Relaxed surfaces of La19Ni11O40 (P1)

Miller indices refer to the conventional cell with roughly a = 8.8 Å, b = 8.8 Å, c = 12.4 Å, alpha = 90.0°, beta = 90.0°, gamma = 89.7°. A slab's termination, or an adsorbate's site, needn't be the most stable one. Unless it was free, the lattice is the bulk crystal's, which may come from another functional.

A (110) slab with H added as an adsorbate (1 H, 38 La, 22 Ni and 80 O atoms, net moment 11 μB), relaxed in r2SCAN+U with the first 50 atoms held:
141
Lattice="12.292 0 0 -0.1872 12.3967 0 0 0 26.5257" pbc="T T F"
O 8.425 6.928 6.646
O 10.928 2.244 6.721
O 6.854 3.892 6.684
O 3.475 4.461 6.72
O 11.866 6.512 6.703
O 4.236 9.01 6.674
O 9.123 11.557 6.657
O 5.684 12.09 6.699
O 2.062 1.47 6.793
O 1.059 9.628 6.759
La 8.683 1.35 7.071
La 4.829 2.631 7.126
La 1.252 3.63 7.139
La 9.844 5.164 7.109
La 6.207 6.104 7.112
La 11.02 8.655 7.125
La 7.134 10.254 7.117
La 3.504 11.119 7.123
La 2.254 7.678 7.163
La 12.139 0.229 7.407
O 9.06 9.3 8.541
O 4.219 6.78 8.618
O 6.559 8.232 8.576
O 11.378 10.573 8.583
O 6.722 1.83 8.703
O 9.103 3.295 8.667
O 11.617 4.366 8.687
O 1.702 5.696 8.731
Ni 5.99 0.039 8.838
O 4.126 0.739 8.751
Ni 7.203 3.733 8.848
Ni 3.505 4.97 8.828
Ni 8.373 7.48 8.765
Ni 4.666 8.697 8.777
Ni 9.527 11.203 8.824
O 10.18 0.731 8.905
Ni 2.309 1.295 8.905
Ni 10.908 2.565 8.88
Ni 12.115 6.245 8.883
Ni 0.942 9.997 8.89
O 1.514 11.894 8.933
O 0.506 1.966 8.99
O 5.307 4.252 9.018
O 7.661 5.645 9.013
O 10.221 6.807 8.968
O 0.337 8.134 9.036
O 5.16 10.595 8.977
O 7.619 11.725 8.999
O 2.853 3.101 9.097
O 2.781 9.286 9.052
La 8.473 1.276 10.534
La 5.832 6.32 10.519
La 10.74 8.837 10.525
La 7.121 9.858 10.548
La 4.83 2.42 10.586
La 0.937 3.829 10.602
La 9.619 4.978 10.568
La 2.207 7.419 10.617
La 3.447 11.161 10.61
Ni 0.599 12.212 10.886
O 7.343 3.478 11.047
O 3.41 5.304 11.046
O 8.26 7.723 10.987
O 4.775 8.496 11.019
O 9.394 10.764 10.994
O 5.918 0.25 11.089
O 2.477 0.947 11.104
O 10.761 2.915 11.062
O -0.02 6.031 11.113
O 0.948 10.25 11.059
O 12.169 0.123 12.647
O 8.628 0.901 12.87
O 4.534 2.77 12.894
O 9.556 5.33 12.876
O 5.949 6.1 12.876
O 10.986 8.605 12.888
O 6.836 10.037 12.938
O 1.062 3.407 12.962
O 2.156 7.746 12.976
O 3.462 10.884 12.956
La 9.818 11.221 13.245
La 11.058 2.245 13.303
La 8.307 7.494 13.341
La 2.454 1.334 13.438
La 7.239 3.799 13.368
La 3.584 5.023 13.35
La 4.658 8.769 13.388
La 1.102 10.018 13.443
La 6.04 12.326 13.43
La 11.945 6.352 13.482
O 9.417 3.054 14.811
O 4.522 0.544 14.944
O 9.047 9.682 14.852
O 6.719 2.168 14.965
Ni 1.022 3.656 15.022
O 1.928 5.458 15.013
O 1.664 12.169 15.035
Ni 9.625 5.043 15.056
O 7.672 5.327 15.086
Ni 5.933 6.212 15.107
O 9.84 7.003 15.066
O 4.182 7.168 15.117
Ni 10.785 8.707 15.096
O 11.741 10.435 15.079
O 10.243 0.241 15.246
Ni 8.52 1.282 15.202
Ni 4.73 2.525 15.165
O 5.036 4.465 15.173
Ni 2.239 7.523 15.198
O 6.823 7.966 15.152
Ni 7.106 9.936 15.159
O 11.617 4.738 15.298
O 5.138 10.187 15.331
Ni 3.418 11.182 15.317
O 2.752 2.776 15.448
O 0.231 7.683 15.429
O 0.058 1.988 15.488
O 2.367 9.493 15.508
O 7.368 11.914 15.476
Ni 12.001 12.373 15.463
Ni 0.576 5.954 16.464
La 9.353 10.987 16.823
La 10.609 2.959 16.884
La 7.102 3.791 16.896
La 3.535 5.103 16.898
La 8.581 7.356 16.918
La 5.08 8.528 16.933
La 5.848 0.335 16.953
La 2.187 0.979 17.025
La 0.611 9.604 17.029
O 8.478 1.848 17.248
O 9.282 4.881 17.241
O 10.474 8.974 17.233
O 5.037 2.477 17.307
O 5.792 6.256 17.307
O 2.22 6.991 17.279
O 7.337 9.52 17.309
O 3.58 11.768 17.384
O 0.129 11.92 17.424
O 0.922 4.249 17.65
H 0.893 4.604 18.546

A (110) slab with H added as an adsorbate (1 H, 38 La, 22 Ni and 80 O atoms, net moment 11 μB), relaxed in r2SCAN+U with the first 50 atoms held:
141
Lattice="12.292 0 0 -0.1872 12.3967 0 0 0 26.5257" pbc="T T F"
O 8.425 6.928 6.646
O 10.928 2.244 6.721
O 6.854 3.892 6.684
O 3.475 4.461 6.72
O 11.866 6.512 6.703
O 4.236 9.01 6.674
O 9.123 11.557 6.657
O 5.684 12.09 6.699
O 2.062 1.47 6.793
O 1.059 9.628 6.759
La 8.683 1.35 7.071
La 4.829 2.631 7.126
La 1.252 3.63 7.139
La 9.844 5.164 7.109
La 6.207 6.104 7.112
La 11.02 8.655 7.125
La 7.134 10.254 7.117
La 3.504 11.119 7.123
La 2.254 7.678 7.163
La 12.139 0.229 7.407
O 9.06 9.3 8.541
O 4.219 6.78 8.618
O 6.559 8.232 8.576
O 11.378 10.573 8.583
O 6.722 1.83 8.703
O 9.103 3.295 8.667
O 11.617 4.366 8.687
O 1.702 5.696 8.731
Ni 5.99 0.039 8.838
O 4.126 0.739 8.751
Ni 7.203 3.733 8.848
Ni 3.505 4.97 8.828
Ni 8.373 7.48 8.765
Ni 4.666 8.697 8.777
Ni 9.527 11.203 8.824
O 10.18 0.731 8.905
Ni 2.309 1.295 8.905
Ni 10.908 2.565 8.88
Ni 12.115 6.245 8.883
Ni 0.942 9.997 8.89
O 1.514 11.894 8.933
O 0.506 1.966 8.99
O 5.307 4.252 9.018
O 7.661 5.645 9.013
O 10.221 6.807 8.968
O 0.337 8.134 9.036
O 5.16 10.595 8.977
O 7.619 11.725 8.999
O 2.853 3.101 9.097
O 2.781 9.286 9.052
La 8.486 1.275 10.534
La 5.822 6.327 10.531
La 10.747 8.857 10.529
La 4.845 2.411 10.573
La 0.943 3.825 10.605
La 9.618 4.965 10.554
La 2.21 7.424 10.631
La 7.104 9.872 10.557
La 3.443 11.154 10.611
Ni 0.612 12.21 10.871
O 7.37 3.482 11.03
O 8.244 7.736 10.987
O 4.77 8.505 11.042
O 9.393 10.792 11.005
O 5.913 0.233 11.078
O 2.483 0.96 11.079
O 10.745 2.888 11.065
O 3.388 5.288 11.065
O -0.005 6.037 11.116
O 0.93 10.251 11.056
O 12.265 0.114 12.687
O 8.604 0.925 12.879
O 4.697 2.752 12.877
O 0.989 3.365 12.949
O 9.56 5.303 12.86
O 5.932 6.071 12.88
O 11.02 8.654 12.883
O 6.785 10.087 12.939
O 2.199 7.846 12.98
O 3.399 10.951 12.955
La 11.095 2.262 13.317
La 7.268 3.778 13.34
La 8.279 7.496 13.327
La 9.812 11.265 13.251
La 2.399 1.244 13.409
La 3.596 4.939 13.368
La 4.609 8.811 13.431
La 6.007 12.359 13.424
La 11.928 6.317 13.471
La 1.059 10.043 13.471
O 9.429 3.056 14.811
O 9.037 9.691 14.793
O 1.882 5.55 14.878
O 4.502 0.583 14.971
O 6.742 2.2 15.021
Ni 9.613 5.045 15.021
O 9.826 7.002 15.007
Ni 10.762 8.71 15.044
Ni 4.791 2.562 15.053
O 2.837 2.872 15.1
Ni 1.027 3.681 15.146
O 7.666 5.342 15.05
Ni 5.925 6.243 15.096
Ni 2.226 7.557 15.138
O 6.781 8.016 15.084
Ni 7.093 9.975 15.116
O 10.256 0.256 15.25
Ni 8.529 1.291 15.209
O 4.171 7.207 15.223
O 11.743 10.449 15.192
O 5.042 4.507 15.253
O 11.582 4.737 15.331
O 1.669 12.296 15.253
O 0.197 7.684 15.357
O 5.115 10.246 15.375
O 2.327 9.534 15.521
Ni 3.382 11.244 15.471
O 7.374 11.932 15.45
Ni 12.197 0.001 15.599
O 0.062 1.982 15.561
Ni 0.575 5.893 16.434
La 9.397 10.915 16.807
La 2.539 1.443 16.934
La 10.582 2.976 16.88
La 7.057 3.87 16.884
La 3.384 5.154 16.898
La 8.551 7.284 16.902
La 5.92 0.369 16.95
La 5.183 8.562 16.964
La 0.596 9.277 17.045
O 1.352 4.088 17.217
O 9.233 4.893 17.225
O 10.472 8.857 17.207
O 8.43 1.893 17.265
O 4.786 2.479 17.251
O 6.069 6.366 17.315
O 2.018 7.111 17.263
O 7.361 9.537 17.284
O 3.644 11.968 17.455
O 11.856 11.731 17.626
H 12.006 12.257 18.416

A (110) slab with H added as an adsorbate (1 H, 38 La, 22 Ni and 80 O atoms, net moment 9 μB), relaxed in r2SCAN+U with the first 50 atoms held:
141
Lattice="12.292 0 0 -0.1872 12.3967 0 0 0 26.5257" pbc="T T F"
O 8.425 6.928 6.646
O 10.928 2.244 6.721
O 6.854 3.892 6.684
O 3.475 4.461 6.72
O 11.866 6.512 6.703
O 4.236 9.01 6.674
O 9.123 11.557 6.657
O 5.684 12.09 6.699
O 2.062 1.47 6.793
O 1.059 9.628 6.759
La 8.683 1.35 7.071
La 4.829 2.631 7.126
La 1.252 3.63 7.139
La 9.844 5.164 7.109
La 6.207 6.104 7.112
La 11.02 8.655 7.125
La 7.134 10.254 7.117
La 3.504 11.119 7.123
La 2.254 7.678 7.163
La 12.139 0.229 7.407
O 9.06 9.3 8.541
O 4.219 6.78 8.618
O 6.559 8.232 8.576
O 11.378 10.573 8.583
O 6.722 1.83 8.703
O 9.103 3.295 8.667
O 11.617 4.366 8.687
O 1.702 5.696 8.731
Ni 5.99 0.039 8.838
O 4.126 0.739 8.751
Ni 7.203 3.733 8.848
Ni 3.505 4.97 8.828
Ni 8.373 7.48 8.765
Ni 4.666 8.697 8.777
Ni 9.527 11.203 8.824
O 10.18 0.731 8.905
Ni 2.309 1.295 8.905
Ni 10.908 2.565 8.88
Ni 12.115 6.245 8.883
Ni 0.942 9.997 8.89
O 1.514 11.894 8.933
O 0.506 1.966 8.99
O 5.307 4.252 9.018
O 7.661 5.645 9.013
O 10.221 6.807 8.968
O 0.337 8.134 9.036
O 5.16 10.595 8.977
O 7.619 11.725 8.999
O 2.853 3.101 9.097
O 2.781 9.286 9.052
La 8.468 1.275 10.528
La 5.822 6.315 10.543
La 10.743 8.842 10.52
La 4.821 2.427 10.593
La 0.958 3.836 10.6
La 9.638 4.983 10.56
La 2.234 7.404 10.578
La 7.108 9.854 10.564
La 3.458 11.151 10.623
Ni 0.601 12.234 10.887
O 10.771 2.905 11.047
O 7.336 3.473 11.04
O 8.255 7.731 11.004
O 0.931 10.28 11.049
O 9.395 10.759 11.004
O 5.893 0.242 11.085
O 2.489 0.948 11.116
O 3.411 5.26 11.063
O -0.068 6.007 11.091
O 4.798 8.493 11.053
O 12.193 0.168 12.672
O 9.573 5.323 12.847
O 1.985 7.721 12.82
O 8.563 0.891 12.867
O 4.598 2.771 12.919
O 5.835 6.059 12.902
O 11.034 8.595 12.9
O 1.137 3.477 12.963
O 6.8 10.093 12.959
O 3.451 10.84 12.981
La 11.075 2.321 13.291
La 7.229 3.777 13.346
La 9.811 11.236 13.253
La 2.403 1.305 13.447
La 3.566 4.999 13.382
La 12.03 6.403 13.423
La 8.363 7.498 13.36
La 1.123 9.955 13.396
La 6.041 12.344 13.426
La 4.69 8.767 13.478
O 9.395 3.043 14.78
O 9.053 9.675 14.849
O 4.495 0.537 14.943
O 6.713 2.188 15.015
Ni 9.646 5.035 14.973
O 7.7 5.358 14.984
O 6.755 7.996 15.011
O 11.759 10.432 15.028
Ni 4.753 2.535 15.112
Ni 1.054 3.676 15.113
O 11.61 4.681 15.128
O 1.976 5.599 15.138
Ni 5.935 6.217 15.109
O 9.929 6.999 15.058
O 1.653 12.105 15.074
O 10.216 0.251 15.224
Ni 8.5 1.285 15.219
Ni 10.825 8.713 15.158
Ni 7.083 9.944 15.192
O 2.799 2.795 15.343
O 5.024 4.494 15.267
O 4.103 7.206 15.256
Ni 11.976 12.38 15.348
O 0.115 1.95 15.356
Ni 2.226 7.491 15.392
Ni 3.392 11.143 15.364
O 2.338 9.376 15.547
O 5.108 10.174 15.468
O 7.319 11.929 15.544
O 0.332 7.61 15.656
Ni 0.389 5.767 16.403
La 10.649 2.914 16.849
La 9.3 11.014 16.847
La 5.724 0.353 16.943
La 7.165 3.847 16.87
La 8.586 7.304 16.916
La 2.07 1.091 17.002
La 3.416 4.71 16.994
La 0.57 9.86 17.024
La 5.159 8.384 17.06
O 9.367 4.852 17.159
O 10.573 9.102 17.237
O 8.54 1.89 17.254
O 4.886 2.563 17.319
O 1.073 4.098 17.256
O 6.383 6.338 17.25
O 7.408 9.472 17.3
O 3.429 11.851 17.396
O -0.027 12.094 17.388
O 3.415 6.892 18.242
H 3.002 6.949 19.108

A (110) slab with H added as an adsorbate (1 H, 38 La, 22 Ni and 80 O atoms, net moment 7 μB), relaxed in r2SCAN+U with the first 50 atoms held:
141
Lattice="12.292 0 0 -0.1872 12.3967 0 0 0 26.5257" pbc="T T F"
O 8.425 6.928 6.646
O 10.928 2.244 6.721
O 6.854 3.892 6.684
O 3.475 4.461 6.72
O 11.866 6.512 6.703
O 4.236 9.01 6.674
O 9.123 11.557 6.657
O 5.684 12.09 6.699
O 2.062 1.47 6.793
O 1.059 9.628 6.759
La 8.683 1.35 7.071
La 4.829 2.631 7.126
La 1.252 3.63 7.139
La 9.844 5.164 7.109
La 6.207 6.104 7.112
La 11.02 8.655 7.125
La 7.134 10.254 7.117
La 3.504 11.119 7.123
La 2.254 7.678 7.163
La 12.139 0.229 7.407
O 9.06 9.3 8.541
O 4.219 6.78 8.618
O 6.559 8.232 8.576
O 11.378 10.573 8.583
O 6.722 1.83 8.703
O 9.103 3.295 8.667
O 11.617 4.366 8.687
O 1.702 5.696 8.731
Ni 5.99 0.039 8.838
O 4.126 0.739 8.751
Ni 7.203 3.733 8.848
Ni 3.505 4.97 8.828
Ni 8.373 7.48 8.765
Ni 4.666 8.697 8.777
Ni 9.527 11.203 8.824
O 10.18 0.731 8.905
Ni 2.309 1.295 8.905
Ni 10.908 2.565 8.88
Ni 12.115 6.245 8.883
Ni 0.942 9.997 8.89
O 1.514 11.894 8.933
O 0.506 1.966 8.99
O 5.307 4.252 9.018
O 7.661 5.645 9.013
O 10.221 6.807 8.968
O 0.337 8.134 9.036
O 5.16 10.595 8.977
O 7.619 11.725 8.999
O 2.853 3.101 9.097
O 2.781 9.286 9.052
La 8.476 1.279 10.524
La 5.836 6.317 10.534
La 10.727 8.827 10.518
La 7.119 9.863 10.549
La 4.835 2.428 10.59
La 0.943 3.816 10.616
La 9.629 4.976 10.565
La 2.203 7.407 10.618
La 3.449 11.171 10.601
Ni 0.597 12.207 10.895
O 7.344 3.466 11.034
O 8.254 7.747 10.991
O 4.788 8.508 11.044
O 0.937 10.248 11.043
O 9.389 10.763 10.978
O 5.901 0.245 11.083
O 2.469 0.947 11.099
O 10.765 2.909 11.059
O 3.425 5.316 11.071
O -0.045 6.021 11.11
O 12.184 0.084 12.685
O 8.564 0.883 12.852
O 4.592 2.736 12.915
O 9.502 5.332 12.863
O 6.02 6.028 12.873
O 10.918 8.582 12.895
O 1.102 3.373 12.953
O 1.967 7.714 12.964
O 6.873 10.091 12.982
O 3.439 10.892 12.954
La 9.775 11.169 13.239
La 11.07 2.252 13.313
La 6.265 0.031 13.425
La 2.456 1.318 13.434
La 7.268 3.81 13.35
La 3.604 5.024 13.396
La 8.323 7.491 13.358
La 4.686 8.86 13.409
La 1.097 10.009 13.412
La 11.987 6.408 13.462
O 9.414 3.046 14.792
O 4.536 0.516 14.95
O 4.197 7.146 14.887
O 6.736 2.186 14.984
Ni 9.618 5.035 15.003
O 1.913 5.472 15.014
O 9.034 9.733 14.969
O 11.732 10.396 15.039
O 1.651 12.131 15.046
O 10.231 0.247 15.122
Ni 1.034 3.637 15.107
O 7.675 5.316 15.112
Ni 5.942 6.204 15.112
O 9.817 7.001 15.106
Ni 7.072 9.991 15.104
Ni 8.521 1.287 15.243
Ni 4.758 2.507 15.162
O 11.582 4.704 15.153
Ni 2.258 7.463 15.245
O 6.843 8.01 15.181
Ni 10.762 8.685 15.218
O 4.993 4.47 15.27
Ni 3.39 11.164 15.337
Ni 11.984 12.352 15.285
O 0.076 1.928 15.406
O 2.786 2.725 15.412
O 2.383 9.44 15.461
O 5.121 10.16 15.482
O 0.242 7.625 15.608
O 7.331 11.922 15.576
Ni 0.446 5.807 16.398
La 9.56 11.125 16.83
La 10.687 3.018 16.884
La 7.109 3.728 16.898
La 8.434 7.178 16.926
La 4.802 8.269 16.938
La 5.701 0.231 16.97
La 1.995 1.036 17
La 3.318 4.769 16.982
La 0.623 9.695 17.012
O 9.305 4.888 17.231
O 8.618 1.869 17.256
O 5.011 2.449 17.33
O 1.002 4.085 17.253
O 6.106 6.302 17.283
O 2.807 7.035 17.293
O 10.595 9.121 17.285
O -0.157 11.974 17.33
O 3.362 11.794 17.389
O 7.272 9.479 17.761
H 7.351 9.567 18.718

A (110) slab (38 La, 22 Ni and 80 O atoms, net moment 10 μB), relaxed in r2SCAN+U with the first 50 atoms held:
140
Lattice="12.292 0 0 -0.1872 12.3967 0 0 0 26.5257" pbc="T T F"
O 8.425 6.928 6.646
O 10.928 2.244 6.721
O 6.854 3.892 6.684
O 3.475 4.461 6.72
O 11.866 6.512 6.703
O 4.236 9.01 6.674
O 9.123 11.557 6.657
O 5.684 12.09 6.699
O 2.062 1.47 6.793
O 1.059 9.628 6.759
La 8.683 1.35 7.071
La 4.829 2.631 7.126
La 1.252 3.63 7.139
La 9.844 5.164 7.109
La 6.207 6.104 7.112
La 11.02 8.655 7.125
La 7.134 10.254 7.117
La 3.504 11.119 7.123
La 2.254 7.678 7.163
La 12.139 0.229 7.407
O 9.06 9.3 8.541
O 4.219 6.78 8.618
O 6.559 8.232 8.576
O 11.378 10.573 8.583
O 6.722 1.83 8.703
O 9.103 3.295 8.667
O 11.617 4.366 8.687
O 1.702 5.696 8.731
Ni 5.99 0.039 8.838
O 4.126 0.739 8.751
Ni 7.203 3.733 8.848
Ni 3.505 4.97 8.828
Ni 8.373 7.48 8.765
Ni 4.666 8.697 8.777
Ni 9.527 11.203 8.824
O 10.18 0.731 8.905
Ni 2.309 1.295 8.905
Ni 10.908 2.565 8.88
Ni 12.115 6.245 8.883
Ni 0.942 9.997 8.89
O 1.514 11.894 8.933
O 0.506 1.966 8.99
O 5.307 4.252 9.018
O 7.661 5.645 9.013
O 10.221 6.807 8.968
O 0.337 8.134 9.036
O 5.16 10.595 8.977
O 7.619 11.725 8.999
O 2.853 3.101 9.097
O 2.781 9.286 9.052
La 8.476 1.279 10.529
La 5.829 6.304 10.535
La 10.733 8.838 10.522
La 7.125 9.862 10.548
La 4.831 2.424 10.592
La 0.944 3.822 10.609
La 9.629 4.982 10.565
La 2.206 7.403 10.614
La 3.451 11.172 10.603
Ni 0.589 12.22 10.883
O 7.349 3.47 11.036
O 8.263 7.735 10.996
O 4.782 8.489 11.032
O 0.929 10.257 11.039
O 9.398 10.762 10.996
O 5.901 0.254 11.077
O 2.469 0.953 11.105
O 10.766 2.913 11.058
O 3.4 5.297 11.066
O -0.054 6.014 11.101
O 12.176 0.125 12.656
O 8.588 0.898 12.865
O 4.573 2.742 12.912
O 9.534 5.335 12.872
O 5.93 5.974 12.868
O 10.972 8.565 12.9
O 6.833 10.112 12.935
O 1.09 3.432 12.967
O 1.948 7.703 12.952
O 3.444 10.878 12.954
La 11.064 2.271 13.309
La 9.772 11.212 13.269
La 2.407 1.319 13.436
La 7.268 3.808 13.351
La 3.586 4.981 13.383
La 11.986 6.376 13.445
La 8.37 7.508 13.357
La 4.724 8.837 13.392
La 1.09 9.993 13.389
La 6.051 12.387 13.424
O 9.4 3.051 14.798
O 4.487 0.52 14.949
O 4.115 7.137 14.916
O 9.043 9.652 14.874
O 6.719 2.181 14.974
O 1.902 5.55 15.038
O 6.724 7.979 15.003
O 11.759 10.404 15.037
O 1.651 12.087 15.034
Ni 1.024 3.663 15.137
Ni 9.612 5.046 15.054
O 7.652 5.35 15.09
Ni 5.9 6.2 15.094
O 9.855 7.008 15.134
O 10.225 0.23 15.221
Ni 8.513 1.279 15.22
Ni 4.75 2.514 15.154
O 11.583 4.708 15.192
Ni 10.798 8.695 15.195
Ni 7.073 9.933 15.225
O 4.99 4.48 15.3
Ni 2.247 7.461 15.268
Ni 3.389 11.148 15.294
O 0.102 1.936 15.384
O 2.784 2.788 15.36
O 2.42 9.37 15.449
O 5.1 10.19 15.43
Ni 11.978 12.352 15.384
O 7.33 11.922 15.501
O 0.319 7.638 15.609
Ni 0.426 5.816 16.434
La 10.647 2.954 16.882
La 7.122 3.739 16.889
La 8.37 7.328 16.909
La 4.822 8.363 16.943
La 9.317 10.994 16.872
La 5.737 0.227 16.952
La 2.12 1.044 16.991
La 3.335 4.828 17.001
La 0.608 9.782 17.037
O 1.041 4.113 17.25
O 9.293 4.81 17.209
O 8.534 1.85 17.25
O 4.958 2.407 17.314
O 6.077 6.398 17.256
O 2.81 7.075 17.307
O 10.615 9.122 17.259
O 7.413 9.52 17.289
O 3.416 11.729 17.36
O 0.049 12.03 17.391

A (110) slab (38 La, 22 Ni and 80 O atoms, net moment 8 μB), relaxed in r2SCAN+U with the first 50 atoms held:
140
Lattice="12.292 0 0 -0.1872 12.3967 0 0 0 26.5257" pbc="T T F"
O 8.425 6.928 6.646
O 10.928 2.244 6.721
O 6.854 3.892 6.684
O 3.475 4.461 6.72
O 11.866 6.512 6.703
O 4.236 9.01 6.674
O 9.123 11.557 6.657
O 5.684 12.09 6.699
O 2.062 1.47 6.793
O 1.059 9.628 6.759
La 8.683 1.35 7.071
La 4.829 2.631 7.126
La 1.252 3.63 7.139
La 9.844 5.164 7.109
La 6.207 6.104 7.112
La 11.02 8.655 7.125
La 7.134 10.254 7.117
La 3.504 11.119 7.123
La 2.254 7.678 7.163
La 12.139 0.229 7.407
O 9.06 9.3 8.541
O 4.219 6.78 8.618
O 6.559 8.232 8.576
O 11.378 10.573 8.583
O 6.722 1.83 8.703
O 9.103 3.295 8.667
O 11.617 4.366 8.687
O 1.702 5.696 8.731
Ni 5.99 0.039 8.838
O 4.126 0.739 8.751
Ni 7.203 3.733 8.848
Ni 3.505 4.97 8.828
Ni 8.373 7.48 8.765
Ni 4.666 8.697 8.777
Ni 9.527 11.203 8.824
O 10.18 0.731 8.905
Ni 2.309 1.295 8.905
Ni 10.908 2.565 8.88
Ni 12.115 6.245 8.883
Ni 0.942 9.997 8.89
O 1.514 11.894 8.933
O 0.506 1.966 8.99
O 5.307 4.252 9.018
O 7.661 5.645 9.013
O 10.221 6.807 8.968
O 0.337 8.134 9.036
O 5.16 10.595 8.977
O 7.619 11.725 8.999
O 2.853 3.101 9.097
O 2.781 9.286 9.052
La 8.476 1.276 10.528
La 5.83 6.309 10.532
La 10.733 8.838 10.521
La 7.119 9.862 10.547
La 4.837 2.426 10.593
La 0.946 3.819 10.612
La 9.625 4.982 10.565
La 2.203 7.403 10.62
La 3.443 11.169 10.604
Ni 0.585 12.218 10.882
O 7.35 3.458 11.033
O 8.27 7.741 10.991
O 4.782 8.497 11.043
O 0.936 10.256 11.038
O 9.395 10.761 10.991
O 5.911 0.257 11.088
O 2.469 0.952 11.093
O 10.759 2.908 11.053
O 3.401 5.304 11.069
O -0.047 6.014 11.11
O 12.158 0.118 12.647
O 8.614 0.9 12.873
O 4.576 2.749 12.913
O 9.523 5.322 12.864
O 5.974 5.971 12.855
O 10.995 8.617 12.91
O 6.841 10.119 12.936
O 1.068 3.355 12.965
O 1.953 7.707 12.962
O 3.403 10.898 12.958
La 11.055 2.27 13.286
La 9.755 11.192 13.255
La 2.444 1.314 13.419
La 7.263 3.792 13.351
La 3.602 5.023 13.394
La 8.339 7.494 13.353
La 4.715 8.859 13.406
La 1.079 9.984 13.391
La 6.067 12.388 13.434
La 11.978 6.394 13.465
O 9.409 3.038 14.798
O 4.474 0.52 14.93
O 4.169 7.139 14.885
O 9.044 9.665 14.876
O 6.724 2.157 14.985
Ni 9.606 5.038 15.034
O 1.876 5.471 15.007
O 6.759 7.989 15.034
O 11.741 10.51 15.047
O 1.544 12.151 15.048
Ni 1.023 3.614 15.113
O 7.66 5.313 15.09
Ni 5.919 6.192 15.09
O 9.837 7.005 15.102
O 10.314 0.216 15.229
Ni 4.743 2.503 15.161
O 11.572 4.663 15.162
Ni 2.242 7.475 15.235
Ni 10.779 8.707 15.201
Ni 7.085 9.939 15.245
Ni 8.54 1.295 15.251
O 4.983 4.462 15.303
Ni 3.349 11.169 15.326
Ni 11.973 12.359 15.342
O 0.069 1.826 15.443
O 2.769 2.736 15.385
O 5.104 10.222 15.443
O 2.361 9.455 15.463
O 7.385 11.932 15.507
O 0.236 7.646 15.594
Ni 0.413 5.808 16.385
La 5.731 0.222 16.938
La 10.639 3.006 16.911
La 7.094 3.757 16.895
La 8.384 7.323 16.907
La 4.819 8.324 16.914
La 9.328 10.971 16.903
La 2.086 1.071 17.033
La 3.297 4.835 16.973
La 0.629 9.715 17.037
O 0.998 4.082 17.233
O 9.292 4.842 17.218
O 8.555 1.872 17.253
O 4.973 2.396 17.317
O 6.091 6.374 17.263
O 2.794 7.075 17.288
O 10.601 9.097 17.254
O 7.44 9.54 17.306
O 3.388 11.777 17.364
O 0.01 11.998 17.355
